Relaxed structures from a DFT study of interstitial C near the interface of SiO2 on the polar faces of 4H-SiC

They can include metastable forms and reference structures, such as a clean host or a free molecule. Learned potentials proposed many of the starting structures, and made any amorphous part.

A periodic cell (C92H8O63Si120), relaxed in r2SCAN:
283
Lattice="11.0972 0 0 -0.4268 11.089 0 -0.8096 0.6209 25.9901" pbc="T T T"
C 4.049 4.648 0.493
C 3.163 7.633 0.616
C 7.955 1.047 0.727
C 4.912 1.653 0.66
C 0.966 5.309 0.718
C 6.152 6.872 0.686
C 8.272 9.03 0.7
C 10.845 0.119 0.758
C 1.878 2.392 0.752
C 10.009 3.059 0.777
C 7.027 3.897 0.761
C 9.178 6.073 0.803
C 0.178 8.296 0.791
C 5.295 9.828 0.774
C 2.31 10.568 0.751
Si 3.613 2.915 1.237
Si 2.747 5.864 1.163
Si 6.59 2.185 1.337
Si 5.732 5.138 1.279
Si 7.849 7.326 1.344
Si 4.872 8.095 1.32
Si 1.89 8.826 1.333
Si 7.028 10.328 1.26
Si 1.454 0.671 1.371
Si 0.599 3.588 1.376
Si 8.732 4.325 1.378
Si -0.23 6.593 1.423
Si 9.979 9.506 1.37
Si 4.025 11.053 1.358
Si 9.627 1.373 1.487
C 2.749 5.854 3.115
C 1.468 0.679 3.25
C 6.595 2.162 3.223
C 3.616 2.913 3.158
C 8.735 4.366 3.25
C 5.728 5.121 3.18
C 7.875 7.327 3.224
C 4.878 8.081 3.204
C 1.905 8.815 3.22
C 10.001 9.53 3.249
C 7.034 10.321 3.18
C 4.033 11.046 3.233
C 9.602 1.398 3.32
C 0.618 3.619 3.252
C -0.221 6.581 3.276
Si 6.172 0.439 3.849
Si 3.184 1.19 3.847
Si 5.31 3.397 3.831
Si 2.338 4.138 3.814
Si 7.438 5.603 3.843
Si 4.449 6.35 3.811
Si 1.497 7.082 3.84
Si 6.593 8.58 3.824
Si 0.21 1.906 3.911
Si 8.3 2.643 3.879
Si 10.445 4.854 3.881
Si 9.583 7.813 3.877
Si 3.607 9.316 3.854
Si 0.62 10.037 3.869
Si 8.728 10.761 3.887
C 6.177 0.43 5.74
C 3.188 1.186 5.747
C 5.318 3.392 5.73
C 2.346 4.138 5.723
C 7.447 5.606 5.734
C 4.459 6.353 5.715
C 1.499 7.084 5.735
C 6.597 8.577 5.723
C 3.614 9.315 5.746
C 0.206 1.91 5.784
C 8.304 2.644 5.758
C 10.447 4.861 5.76
C 9.592 7.818 5.758
C 0.628 10.042 5.762
C 8.732 10.767 5.766
Si 1.487 0.682 6.393
Si 9.586 1.408 6.378
Si 6.594 2.151 6.366
Si 3.617 2.908 6.374
Si 0.645 3.641 6.375
Si 8.734 4.372 6.366
Si 5.736 5.12 6.35
Si 2.768 5.855 6.372
Si -0.209 6.589 6.362
Si 7.873 7.338 6.351
Si 4.892 8.077 6.357
Si 1.914 8.809 6.377
Si 10.018 9.544 6.388
Si 7.024 10.291 6.381
Si 4.043 11.04 6.375
C 6.597 2.146 8.246
C 8.743 4.372 8.244
C 5.737 5.122 8.232
C -0.199 6.594 8.237
C 7.878 7.345 8.225
C 4.9 8.076 8.25
C 1.489 0.686 8.28
C 9.589 1.407 8.25
C 3.622 2.905 8.271
C 0.654 3.643 8.254
C 2.77 5.854 8.27
C 1.918 8.811 8.265
C 10.023 9.55 8.27
C 7.029 10.297 8.27
C 4.046 11.04 8.269
Si 7.005 3.876 8.838
Si 9.178 6.128 8.823
Si 7.887 0.935 8.908
Si 4.898 1.679 8.915
Si 1.922 2.417 8.918
Si 10.051 3.121 8.851
Si 4.046 4.626 8.915
Si 1.065 5.36 8.91
Si 6.182 6.84 8.872
Si 3.201 7.577 8.902
Si 0.208 8.314 8.89
Si 8.309 9.06 8.891
Si 5.324 9.8 8.897
Si 2.342 10.539 8.898
Si -0.653 11.281 8.902
C 10.066 3.109 10.714
C 7.001 3.871 10.693
C 9.187 6.133 10.672
C 7.896 0.943 10.821
C 4.903 1.69 10.83
C 1.924 2.424 10.826
C 4.053 4.629 10.827
C 1.069 5.355 10.822
C 6.194 6.835 10.76
C 3.211 7.578 10.806
C 0.206 8.309 10.777
C 8.311 9.06 10.784
C 5.33 9.803 10.792
C 2.343 10.541 10.783
C -0.653 11.288 10.796
Si 8.75 4.373 11.11
Si 1.489 0.69 11.403
Si 6.623 2.186 11.45
Si 5.784 5.114 11.408
Si -0.233 6.577 11.411
Si 7.905 7.31 11.378
Si 4.936 8.064 11.415
Si 1.91 8.808 11.392
Si 10.026 9.555 11.391
Si 7.037 10.297 11.424
Si 4.049 11.044 11.411
Si 9.606 1.44 11.459
Si 3.619 2.92 11.495
Si 0.619 3.633 11.463
Si 2.778 5.859 11.467
C 8.76 4.359 12.836
C 1.496 0.688 13.264
C 5.818 5.114 13.299
C -0.243 6.556 13.312
C 7.93 7.283 13.272
C 4.977 8.063 13.317
C 1.888 8.817 13.26
C 10.029 9.568 13.262
C 7.042 10.299 13.313
C 4.065 11.068 13.293
C 6.642 2.201 13.398
C 0.58 3.63 13.424
C 2.795 5.869 13.377
C 9.607 1.463 13.453
C 3.599 2.933 13.47
Si 7.648 5.457 13.807
Si 9.622 7.82 13.85
Si 3.652 9.313 13.817
Si 6.192 0.448 13.947
Si 3.184 1.154 13.948
Si 8.38 2.9 13.894
Si 10.22 4.819 13.861
Si 6.686 8.539 13.921
Si 0.632 10.053 13.861
Si 8.744 10.784 13.936
Si 0.255 1.873 14.023
Si 5.362 3.438 13.981
Si 2.261 4.203 14.041
Si 4.538 6.355 13.974
Si 1.486 7.103 13.97
C 8.739 4.43 15.16
H 1.179 7.104 15.405
C 3.246 8.497 15.377
O 9.527 7.946 15.485
O 0.669 10.166 15.511
O 3 0.942 15.582
O 5.503 3.616 15.624
O 4.812 6.158 15.603
O 6.963 8.559 15.566
O 8.723 10.507 15.569
O 5.592 11.449 15.565
O 0.491 1.612 15.691
O 1.993 4.443 15.67
Si 8.455 8.992 16.122
Si 1.582 0.459 16.235
H 8.719 4.469 16.246
O 2.938 9.006 16.506
Si 5.162 4.897 16.56
Si 6.125 0.598 17.148
H 10.388 1.719 17.099
Si 2.322 4.939 17.172
O 7.409 1.553 17.377
O 3.853 4.521 17.449
O 2.178 6.54 17.422
O 4.831 1.39 17.739
O 6.232 5.27 17.711
O 8.667 8.926 17.7
Si 2.761 7.968 17.818
O 5.792 10.202 17.839
O 1.321 11.286 17.829
O 10.002 1.494 17.958
O 1.43 4.234 18.316
O 4.298 7.918 18.283
Si 8.565 2.06 18.39
O 8.63 3.697 18.471
O 8.911 6.44 18.706
O 1.744 8.792 18.737
Si 5.46 8.937 18.806
Si 8.355 7.951 18.947
O 6.74 8.002 19.105
Si 4.581 2.127 19.162
Si 1.38 10.328 19.16
Si 5.881 4.965 19.303
O 3.022 2.471 19.399
O 5.509 3.401 19.398
Si 8.689 5.001 19.446
Si 1.859 3.529 19.72
O 8.164 1.398 19.811
H 4.828 5.812 19.849
O -0.069 10.347 19.841
O 7.243 5.148 20.165
O 9.057 8.593 20.243
O 4.88 9.511 20.187
O 5.068 1.082 20.281
O 0.541 2.81 20.325
O 2.504 10.713 20.281
O 9.851 4.769 20.539
Si 4.058 10.76 20.776
O 2.367 4.61 20.852
Si 9.986 9.734 20.909
Si 8.588 1.17 21.345
Si -0.53 3.537 21.318
O 9.062 10.921 21.488
O 1.027 6.697 21.73
O 9.464 2.467 21.775
O -0.272 9.019 22.094
Si 1.615 5.241 22.157
O 7.255 1.023 22.256
O 4.442 10.737 22.34
O 0.368 4.224 22.503
Si 0.18 7.628 22.753
Si 5.586 11.565 23.147
O 9.954 6.781 23.189
O 2.514 5.522 23.475
O 5.223 1.606 23.94
O 1.14 7.909 24.032
O 8.822 4.462 24.095
O 4.059 3.713 24.216
O 9.779 2.043 24.321
O 5.061 5.998 24.296
O 3.928 8.192 24.258
O 6.671 8.254 24.267
O 2.368 10.117 24.325
O 8.703 10.38 24.34
O 6.159 10.66 24.336
O -0.011 11.234 24.326
O 2.601 1.59 24.367
Si 9.582 5.876 24.468
Si 3.652 5.196 24.592
Si 4.033 2.234 24.786
Si 5.313 7.521 24.809
Si 2.431 8.564 24.757
Si 7.315 9.67 24.842
Si 1.486 11.321 24.901
Si 9.628 11.632 24.887
Si 8.801 3.127 25.044
O 7.46 2.136 25.321
O -0.099 5.67 25.277
O 8.544 6.773 25.343
H 0.99 3.026 25.647
H 6.251 4.505 25.656
H -0.651 8.873 25.685
H 4.449 10.46 25.672

A periodic cell (C92H8O63Si120, charge +2), relaxed in r2SCAN:
283
Lattice="11.0972 0 0 -0.4268 11.089 0 -0.8096 0.6209 25.9901" pbc="T T T"
C 4.056 4.65 0.491
C 3.173 7.635 0.616
C 7.962 1.047 0.727
C 4.918 1.655 0.661
C 0.974 5.311 0.718
C 6.161 6.872 0.686
C 8.281 9.031 0.701
C 10.852 0.12 0.758
C 1.886 2.393 0.753
C 10.016 3.06 0.777
C 7.035 3.898 0.761
C 9.186 6.074 0.804
C 0.187 8.298 0.793
C 5.303 9.829 0.776
C 2.318 10.569 0.751
Si 3.619 2.917 1.234
Si 2.755 5.865 1.158
Si 6.597 2.186 1.334
Si 5.74 5.139 1.274
Si 7.857 7.327 1.342
Si 4.881 8.096 1.318
Si 1.899 8.827 1.331
Si 7.037 10.329 1.258
Si 1.461 0.671 1.369
Si 0.607 3.589 1.373
Si 8.74 4.326 1.376
Si -0.222 6.594 1.422
Si 9.988 9.507 1.368
Si 4.032 11.054 1.355
Si 9.635 1.373 1.485
C 2.758 5.855 3.116
C 6.603 2.162 3.225
C 3.624 2.914 3.16
C 5.736 5.121 3.181
C 7.884 7.327 3.227
C 4.887 8.082 3.206
C 1.914 8.815 3.223
C 7.043 10.321 3.183
C 4.042 11.047 3.235
C 1.476 0.679 3.252
C 9.61 1.398 3.322
C 0.625 3.621 3.254
C 8.743 4.367 3.252
C -0.213 6.582 3.279
C 10.009 9.53 3.252
Si 6.181 0.44 3.844
Si 3.192 1.191 3.841
Si 5.319 3.398 3.826
Si 2.346 4.139 3.808
Si 7.447 5.603 3.839
Si 4.458 6.35 3.806
Si 1.506 7.082 3.835
Si 6.602 8.581 3.821
Si 3.616 9.317 3.848
Si 0.219 1.907 3.906
Si 8.308 2.644 3.875
Si 10.453 4.855 3.878
Si 9.591 7.814 3.874
Si 0.629 10.037 3.865
Si 8.737 10.761 3.883
C 6.187 0.43 5.744
C 3.198 1.186 5.75
C 5.328 3.393 5.734
C 2.354 4.139 5.725
C 7.457 5.606 5.739
C 4.469 6.353 5.718
C 1.508 7.084 5.739
C 6.607 8.576 5.728
C 0.215 1.911 5.786
C 8.314 2.645 5.762
C 10.456 4.862 5.765
C 9.601 7.818 5.764
C 3.623 9.315 5.75
C 0.637 10.042 5.766
C 8.742 10.767 5.771
Si 5.746 5.121 6.344
Si 7.882 7.338 6.347
Si 4.902 8.076 6.348
Si 1.496 0.683 6.383
Si 9.595 1.408 6.372
Si 6.605 2.153 6.358
Si 3.626 2.908 6.364
Si 0.653 3.641 6.367
Si 8.743 4.373 6.362
Si 2.777 5.854 6.363
Si -0.2 6.59 6.357
Si 1.923 8.809 6.367
Si 10.028 9.543 6.383
Si 7.034 10.291 6.375
Si 4.053 11.04 6.366
C 6.609 2.147 8.25
C 5.748 5.123 8.24
C -0.19 6.596 8.247
C 7.887 7.344 8.236
C 1.497 0.687 8.283
C 9.598 1.406 8.255
C 3.631 2.905 8.271
C 0.663 3.642 8.257
C 8.753 4.373 8.252
C 2.779 5.853 8.274
C 4.91 8.075 8.255
C 1.928 8.81 8.27
C 10.034 9.549 8.281
C 7.04 10.296 8.276
C 4.057 11.04 8.274
Si 10.059 3.12 8.845
Si 7.017 3.875 8.834
Si 9.188 6.127 8.824
Si 7.897 0.936 8.902
Si 4.91 1.683 8.9
Si 1.931 2.417 8.907
Si 4.056 4.623 8.903
Si 1.073 5.358 8.9
Si 6.191 6.84 8.865
Si 3.21 7.576 8.884
Si 0.22 8.314 8.884
Si 8.319 9.059 8.889
Si 5.337 9.799 8.884
Si 2.35 10.541 8.881
Si -0.645 11.281 8.896
C 10.073 3.107 10.717
C 7.014 3.871 10.7
C 9.197 6.135 10.686
C 7.903 0.941 10.829
C 4.916 1.699 10.829
C 1.933 2.422 10.829
C 4.065 4.625 10.828
C 1.075 5.353 10.825
C 6.203 6.834 10.78
C 3.22 7.576 10.809
C 0.22 8.309 10.803
C 8.322 9.058 10.794
C 5.341 9.8 10.799
C 2.354 10.545 10.782
C -0.645 11.287 10.801
Si 8.762 4.37 11.113
Si 1.492 0.691 11.394
Si 6.637 2.188 11.447
Si 5.796 5.105 11.399
Si 2.787 5.848 11.441
Si -0.224 6.571 11.408
Si 7.918 7.313 11.384
Si 4.941 8.062 11.385
Si 1.929 8.815 11.356
Si 10.032 9.559 11.393
Si 7.053 10.296 11.423
Si 4.065 11.06 11.367
Si 9.614 1.44 11.455
Si 3.625 2.918 11.485
Si 0.625 3.628 11.451
C 8.769 4.356 12.843
C 1.502 0.68 13.265
C 5.836 5.104 13.302
C -0.239 6.552 13.339
C 7.935 7.28 13.288
C 1.921 8.813 13.305
C 10.038 9.562 13.272
C 7.051 10.292 13.323
C 4.082 11.079 13.267
C 6.649 2.2 13.414
C 0.586 3.625 13.418
C 2.807 5.857 13.357
C 4.966 8.053 13.384
C 9.615 1.459 13.462
C 3.605 2.926 13.486
Si 3.676 9.344 13.631
Si 7.667 5.451 13.821
Si 6.216 0.449 13.949
Si 3.183 1.15 13.939
Si 8.391 2.896 13.905
Si 10.225 4.801 13.875
Si 4.553 6.295 13.943
Si 1.476 7.064 13.909
Si 9.623 7.824 13.873
Si 6.711 8.541 13.948
Si 0.62 10.062 13.87
Si 8.754 10.785 13.949
Si 0.26 1.875 14.015
Si 5.369 3.432 13.994
Si 2.259 4.19 14.036
C 8.75 4.422 15.174
H 1.434 7.183 15.377
O 9.54 7.95 15.507
C 3.395 9.27 15.512
O 0.681 10.153 15.528
O 3.023 0.847 15.575
O 5.496 3.666 15.631
O 4.674 6.189 15.601
O 6.971 8.557 15.591
O 8.732 10.505 15.581
O 5.554 11.415 15.563
O 0.526 1.632 15.687
O 1.955 4.467 15.659
Si 8.468 8.995 16.15
Si 1.567 0.465 16.243
H 8.73 4.46 16.26
O 2.884 8.817 16.426
Si 5.111 4.931 16.567
Si 6.115 0.605 17.148
H 10.392 1.813 17.114
Si 2.273 4.864 17.186
O 7.416 1.527 17.363
O 3.813 4.505 17.448
O 2.123 6.485 17.499
O 4.818 1.403 17.713
O 6.169 5.333 17.713
O 8.663 8.933 17.726
O 5.731 10.191 17.825
O 1.345 11.269 17.826
O 10.004 1.515 17.946
Si 2.739 7.816 18.047
O 4.3 7.908 18.24
O 1.384 4.154 18.31
Si 8.559 2.059 18.392
O 8.592 3.697 18.453
O 8.898 6.439 18.702
O 1.748 8.813 18.731
Si 5.462 8.948 18.828
Si 8.353 7.947 18.969
O 6.728 8.011 19.113
Si 4.575 2.123 19.154
Si 1.357 10.362 19.195
Si 5.868 4.969 19.311
O 3.016 2.454 19.402
O 5.504 3.401 19.365
Si 8.682 4.993 19.443
Si 1.839 3.493 19.743
O 8.163 1.384 19.803
O -0.103 10.331 19.82
H 4.806 5.795 19.878
O 5.073 1.05 20.238
O 7.233 5.153 20.156
O 4.795 9.475 20.176
O 9.041 8.585 20.267
O 2.477 10.722 20.307
O 0.533 2.77 20.353
O 9.859 4.75 20.511
O 2.345 4.616 20.824
Si 4.041 10.763 20.794
Si 9.972 9.729 20.931
Si 8.575 1.171 21.349
Si -0.541 3.53 21.331
O 9.059 10.928 21.489
O 1.033 6.703 21.716
O 9.434 2.478 21.773
O -0.254 9.021 22.086
O 7.237 1.018 22.24
Si 1.613 5.245 22.155
O 4.446 10.737 22.339
O 0.364 4.231 22.497
Si 0.191 7.628 22.758
O 9.965 6.782 23.186
Si 5.588 11.566 23.162
O 2.525 5.52 23.457
O 5.222 1.607 23.94
O 1.158 7.907 24.026
O 8.834 4.463 24.092
O 4.061 3.714 24.211
O 9.784 2.042 24.315
O 5.066 6 24.292
O 3.94 8.198 24.255
O 6.681 8.252 24.264
O 2.375 10.12 24.321
O 8.709 10.381 24.336
O 6.166 10.656 24.337
O -0.005 11.231 24.323
O 2.603 1.593 24.365
Si 9.589 5.878 24.471
Si 3.659 5.197 24.588
Si 4.032 2.238 24.788
Si 5.323 7.521 24.808
Si 2.445 8.569 24.758
Si 7.326 9.666 24.843
Si 1.491 11.322 24.9
Si 9.634 11.632 24.887
Si 8.809 3.127 25.042
O 7.468 2.134 25.32
O -0.088 5.675 25.276
O 8.553 6.776 25.345
H 0.997 3.027 25.648
H 6.259 4.506 25.656
H -0.643 8.874 25.687
H 4.456 10.46 25.674

A periodic cell (C92H8O63Si120), relaxed in r2SCAN:
283
Lattice="11.0972 0 0 -0.4268 11.089 0 -0.8096 0.6209 25.9901" pbc="T T T"
C 4.066 4.637 0.497
C 4.934 1.637 0.637
C 3.175 7.625 0.62
C 7.967 1.041 0.723
C 1.89 2.382 0.747
C 0.975 5.303 0.716
C 6.165 6.864 0.687
C 8.287 9.02 0.704
C 2.322 10.56 0.749
C 10.856 0.106 0.762
C 10.018 3.053 0.778
C 7.038 3.89 0.764
C 9.186 6.065 0.809
C 0.189 8.288 0.792
C 5.305 9.815 0.777
Si 3.629 2.9 1.224
Si 2.758 5.854 1.16
Si 6.601 2.175 1.333
Si 5.744 5.131 1.281
Si 7.859 7.318 1.347
Si 4.883 8.085 1.322
Si 1.901 8.818 1.333
Si 7.039 10.32 1.255
Si 1.465 0.661 1.369
Si 0.611 3.58 1.37
Si 8.742 4.317 1.381
Si -0.22 6.585 1.424
Si 9.991 9.495 1.374
Si 4.038 11.043 1.351
Si 9.639 1.363 1.484
C 3.627 2.899 3.15
C 2.757 5.843 3.113
C 1.477 0.669 3.248
C 6.602 2.151 3.22
C 0.627 3.61 3.248
C 5.736 5.112 3.181
C 7.883 7.318 3.227
C 4.886 8.071 3.204
C 1.913 8.805 3.22
C 7.042 10.311 3.177
C 4.042 11.037 3.229
C 9.61 1.387 3.318
C 8.743 4.356 3.251
C -0.213 6.572 3.277
C 10.009 9.519 3.252
Si 6.18 0.429 3.845
Si 3.193 1.18 3.844
Si 5.317 3.387 3.827
Si 2.348 4.127 3.808
Si 7.446 5.593 3.843
Si 4.456 6.341 3.809
Si 1.505 7.072 3.839
Si 6.599 8.571 3.824
Si 0.219 1.896 3.906
Si 8.307 2.632 3.875
Si 10.454 4.844 3.878
Si 9.59 7.803 3.879
Si 3.615 9.307 3.851
Si 0.629 10.027 3.869
Si 8.735 10.75 3.885
C 6.181 0.418 5.737
C 3.195 1.175 5.745
C 5.323 3.383 5.727
C 2.353 4.128 5.72
C 7.452 5.595 5.732
C 4.463 6.344 5.713
C 1.504 7.075 5.735
C 6.6 8.565 5.722
C 3.618 9.304 5.745
C 0.213 1.899 5.78
C 8.309 2.632 5.754
C 10.456 4.851 5.756
C 9.596 7.807 5.76
C 0.635 10.031 5.762
C 8.736 10.755 5.765
Si 5.738 5.114 6.345
Si 7.875 7.326 6.35
Si 1.493 0.67 6.39
Si 9.593 1.397 6.37
Si 6.597 2.14 6.359
Si 3.623 2.896 6.37
Si 0.651 3.631 6.369
Si 8.741 4.363 6.357
Si 2.773 5.846 6.371
Si -0.204 6.58 6.362
Si 4.895 8.067 6.357
Si 1.919 8.799 6.378
Si 10.025 9.532 6.386
Si 7.027 10.277 6.379
Si 4.048 11.027 6.373
C 9.595 1.394 8.24
C 6.596 2.134 8.239
C 0.658 3.633 8.248
C 8.749 4.363 8.231
C 5.737 5.12 8.226
C -0.196 6.586 8.239
C 7.876 7.332 8.224
C 1.492 0.673 8.279
C 3.624 2.893 8.267
C 2.772 5.846 8.271
C 4.898 8.065 8.252
C 1.922 8.799 8.269
C 10.03 9.537 8.269
C 7.029 10.279 8.269
C 4.047 11.023 8.268
Si 10.054 3.109 8.839
Si 7.009 3.872 8.81
Si 9.18 6.119 8.818
Si 7.892 0.921 8.887
Si 4.892 1.657 8.911
Si 1.923 2.405 8.913
Si 4.047 4.614 8.907
Si 1.067 5.35 8.907
Si 6.178 6.837 8.88
Si 3.202 7.569 8.912
Si 0.216 8.304 8.899
Si 8.318 9.044 8.882
Si 5.321 9.784 8.903
Si 2.343 10.524 8.902
Si -0.649 11.268 8.898
C 10.066 3.097 10.702
C 7.006 3.876 10.652
C 9.184 6.126 10.668
C 7.896 0.926 10.789
C 4.891 1.659 10.83
C 1.92 2.412 10.819
C 4.053 4.616 10.816
C 1.068 5.346 10.82
C 6.181 6.839 10.781
C 3.208 7.571 10.821
C 0.217 8.299 10.793
C 8.326 9.038 10.77
C 5.324 9.784 10.807
C 2.336 10.525 10.789
C -0.652 11.274 10.793
Si 8.752 4.364 11.091
Si 1.486 0.678 11.406
Si 9.601 1.425 11.441
Si 6.624 2.193 11.371
Si 5.786 5.103 11.383
Si -0.238 6.567 11.405
Si 7.902 7.301 11.385
Si 1.919 8.804 11.435
Si 10.035 9.541 11.398
Si 7.054 10.268 11.384
Si 4.027 11.003 11.443
Si 3.613 2.905 11.484
Si 0.618 3.624 11.453
Si 2.781 5.848 11.461
Si 4.912 8.063 11.47
C 8.761 4.351 12.816
C 1.494 0.678 13.265
C 6.642 2.217 13.257
C 5.831 5.086 13.268
C -0.263 6.539 13.313
C 7.92 7.276 13.285
C 1.916 8.809 13.313
C 10.039 9.555 13.274
C 7.063 10.26 13.256
C 9.596 1.447 13.43
C 3.594 2.925 13.449
C 0.577 3.624 13.408
C 2.8 5.862 13.371
C 4.933 8.051 13.423
C 4.04 10.997 13.364
Si 6.224 0.45 13.699
Si 7.65 5.44 13.796
Si 8.367 2.881 13.85
Si 5.365 3.406 13.926
Si 10.211 4.795 13.854
Si 1.447 7.085 13.923
Si 9.613 7.815 13.867
Si 6.666 8.53 13.948
Si 0.644 10.044 13.893
Si 8.749 10.767 13.933
Si 3.182 1.155 13.952
Si 0.242 1.873 13.997
Si 2.254 4.201 14.047
Si 4.57 6.29 13.953
Si 3.609 9.232 14.108
C 8.718 4.394 15.143
O 6.419 0.676 15.337
H 1.276 7.121 15.372
O 9.538 7.937 15.507
O 0.684 10.219 15.541
O 2.984 1.021 15.591
O 5.528 3.554 15.566
O 4.797 6.087 15.586
O 6.976 8.563 15.582
O 8.726 10.488 15.568
O 0.451 1.663 15.661
O 1.974 4.488 15.664
O 3.237 8.783 15.664
C 5.301 10.899 16.034
Si 8.463 8.979 16.149
Si 1.552 0.547 16.232
H 8.693 4.424 16.23
Si 5.167 4.804 16.531
H 10.294 1.748 17.057
Si 2.395 5.076 17.127
O 2.499 6.689 17.209
Si 3.087 8.211 17.175
O 3.851 4.428 17.398
O 7.238 1.725 17.574
Si 6.102 0.574 17.682
O 6.224 5.128 17.709
O 8.585 8.891 17.734
O 4.564 8.257 17.841
O 1.235 11.489 17.835
O 9.885 1.478 17.89
O 4.707 1.313 18.059
O 2.084 9.079 18.115
O 1.477 4.512 18.339
Si 8.536 2.135 18.449
O 8.699 3.755 18.556
O 6.143 10.396 18.579
O 8.88 6.451 18.772
Si 8.306 7.948 19.017
Si 5.495 8.949 18.956
Si 1.45 10.309 18.962
Si 5.791 4.954 19.303
O 6.702 7.928 19.274
Si 4.41 2.146 19.415
O 2.853 2.522 19.477
Si 8.62 5.043 19.543
O 5.338 3.431 19.597
O 0.003 10.017 19.616
Si 1.779 3.69 19.714
H 4.751 5.897 19.704
O 8.188 1.473 19.876
O 0.398 3.031 20.24
O 7.138 5.15 20.178
O 4.593 9.307 20.237
O 9.009 8.607 20.3
O 2.41 10.645 20.253
O 4.862 1.083 20.549
O 9.684 4.869 20.741
Si 10.072 9.701 20.822
O 2.36 4.658 20.903
Si 3.937 10.653 20.856
Si 8.663 1.154 21.367
Si -0.602 3.622 21.382
O 9.269 10.995 21.367
O 1.025 6.712 21.764
O 9.474 2.477 21.852
O -0.221 9.043 22.064
Si 1.609 5.264 22.207
O 7.326 0.864 22.254
O 4.478 10.566 22.386
O 0.361 4.248 22.551
Si 0.179 7.659 22.765
Si 5.6 11.493 23.128
O 9.944 6.827 23.208
O 2.515 5.531 23.521
O 5.218 1.585 23.838
O 8.834 4.466 24.095
O 1.129 7.93 24.053
O 4.086 3.706 24.209
O 9.79 2.04 24.345
O 5.082 5.99 24.301
O 3.93 8.172 24.264
O 6.673 8.261 24.261
O 2.387 10.115 24.331
O 8.709 10.38 24.331
O 0 11.228 24.329
O 2.616 1.583 24.357
O 6.162 10.676 24.391
Si 9.583 5.888 24.467
Si 3.675 5.185 24.603
Si 4.064 2.214 24.747
Si 5.323 7.516 24.809
Si 2.439 8.56 24.764
Si 7.325 9.668 24.849
Si 1.5 11.318 24.899
Si 9.639 11.624 24.892
Si 8.805 3.129 25.044
O 7.452 2.149 25.315
O -0.098 5.675 25.276
O 8.536 6.768 25.35
H 0.998 3.013 25.641
H 6.263 4.5 25.659
H -0.642 8.865 25.687
H 4.457 10.444 25.676
